Relaxed structures from a DFT study of the aqueous oxidation of the Si-Sb bond of SiH2(OH)-SbH2 (a cluster model of antimony-doped silicon) by HO2⁻; 3 further explicit waters, multistep oxidation

They can include metastable forms and fragments. Learned potentials proposed many of the starting structures.

The reactants' complex (12 H, 6 O, 1 Sb and 1 Si atoms, charge -1, singlet), relaxed in B3LYP-D4 in a continuum of water:
20
pbc="F F F"
O 0.463 0.601 -0.797
Si -0.223 -0.592 -1.646
Sb -1.775 -2.049 -0.124
O 2.181 -1.315 1.097
O 2.491 0.041 0.702
O 0.699 3.046 -1.807
O -0.766 1.311 1.43
O 0.178 -0.801 2.856
H 1.47 -1.183 1.783
H -1.018 -0.07 -2.801
H 0.78 -1.536 -2.232
H -2.984 -0.825 -0.086
H -2.514 -2.79 -1.494
H 1.716 0.269 0.077
H 0.626 2.113 -1.452
H 1.425 3.011 -2.446
H -1.719 1.242 1.269
H -0.337 1.073 0.551
H -0.463 -1.52 2.737
H -0.229 -0.027 2.383

The products' complex (12 H, 6 O, 1 Sb and 1 Si atoms, charge -1, singlet), relaxed in B3LYP-D4 in a continuum of water:
20
pbc="F F F"
O 0.125 -0.701 1.58
Si 1.132 0.544 1.573
Sb 0.21 2.893 -0.654
O 1.245 1.299 0.093
O -1.548 -0.083 -2.19
O 1.227 -0.602 -1.924
O 0.711 -2.643 -0.085
O -2.238 -0.411 0.492
H -1.335 -0.522 0.938
H 0.733 1.595 2.56
H 2.531 0.119 1.889
H -1.212 2.569 0.267
H 0.766 3.97 0.576
H -0.581 -0.256 -2.178
H 1.32 0.107 -1.245
H 1.091 -1.414 -1.382
H -0.124 -3.087 -0.292
H 0.469 -1.924 0.587
H -1.822 -0.207 -1.251
H -2.701 -1.247 0.647

An intermediate (12 H, 6 O, 1 Sb and 1 Si atoms, charge -1, singlet), relaxed in B3LYP-D4 in a continuum of water:
20
pbc="F F F"
O 0.613 -0.212 -1.072
Si -0.879 -1.004 -0.964
Sb -1.288 -0.761 -3.83
O -0.844 -1.058 0.816
O 0.231 -1.889 1.34
O 1.082 1.92 0.641
O 2.169 -0.135 2.107
O -1.167 1.289 2.171
H 0.892 -0.043 -1.985
H -2.148 -0.239 -0.835
H -0.892 -2.475 -1.16
H 0.335 -1.061 -4.352
H -1.031 0.945 -3.942
H 0.922 -1.224 1.612
H 0.92 1.242 -0.055
H 0.254 1.899 1.173
H 1.877 0.691 1.646
H 2.095 0.065 3.052
H -1.107 0.407 1.723
H -2.032 1.642 1.912
